Relaxed point defects in Ta11Al4 (P2/m)

Each is one defect in a periodic cell, named by the atoms that it adds and removes. Nearby atoms may have rearranged, and its site needn't be the most stable one. Unless it was free, the lattice is the bulk crystal's, which may come from another functional.

Fe in place of one Ta atom (Al16FeTa43, net moment 2.8 μB), relaxed in r2SCAN:
60
Lattice="0 -10.3646 0 9.9722 5.1823 0.0096 9.8904 0 10.0599" pbc="T T T"
Al 0.007 0 0.003
Ta 6.254 -2.595 0.367
Ta 6.254 2.595 0.367
Ta 7.379 -5.182 0.664
Ta 7.398 0 0.669
Ta 8.952 -2.586 1.027
Ta 8.952 2.586 1.027
Ta 4.569 -5.182 1.268
Ta 4.622 0 1.314
Ta 1.811 -6.47 1.817
Ta 1.811 -3.895 1.817
Ta 11.764 -3.876 1.862
Ta 11.764 3.876 1.862
Al 4.296 -7.769 2.413
Al 4.296 -2.596 2.413
Al 9.287 -5.182 2.658
Al 9.302 0 2.654
Ta 6.762 -6.455 3.229
Ta 6.762 -3.909 3.229
Ta 6.775 -1.276 3.228
Ta 6.775 1.276 3.228
Ta 9.578 -2.588 3.757
Ta 9.578 2.588 3.757
Ta 3.932 -5.182 3.977
Ta 13.893 -5.182 4.018
Al 12.301 -2.591 4.379
Al 12.301 2.591 4.379
Ta 11.21 -5.182 4.689
Ta 11.218 0 4.666
Al 14.91 -2.595 5.045
Al 14.91 2.595 5.045
Ta 8.649 -5.182 5.405
Ta 8.645 0 5.398
Al 7.556 -7.775 5.691
Al 7.556 -2.59 5.691
Ta 5.965 -5.182 6.061
Ta 15.925 -5.182 6.098
Ta 10.28 -7.766 6.313
Ta 10.28 -2.598 6.313
Ta 13.087 -1.282 6.84
Ta 13.087 1.282 6.84
Ta 13.073 -6.457 6.879
Ta 13.073 -3.907 6.879
Al 10.578 0 7.406
Al 10.601 -5.182 7.452
Al 15.564 -2.597 7.659
Al 15.564 2.597 7.659
Ta 8.1 -9.069 8.216
Ta 8.119 -6.48 8.215
Ta 8.119 -3.885 8.215
Ta 8.1 -1.296 8.216
Ta 15.181 -5.182 8.778
Ta 15.25 0 8.757
Ta 10.959 -7.741 9.029
Ta 10.959 -2.623 9.029
Fe 12.436 -5.182 9.373
Ta 12.491 0 9.401
Ta 13.579 -7.743 9.692
Ta 13.579 -2.621 9.692
Al 9.954 -5.182 10.038
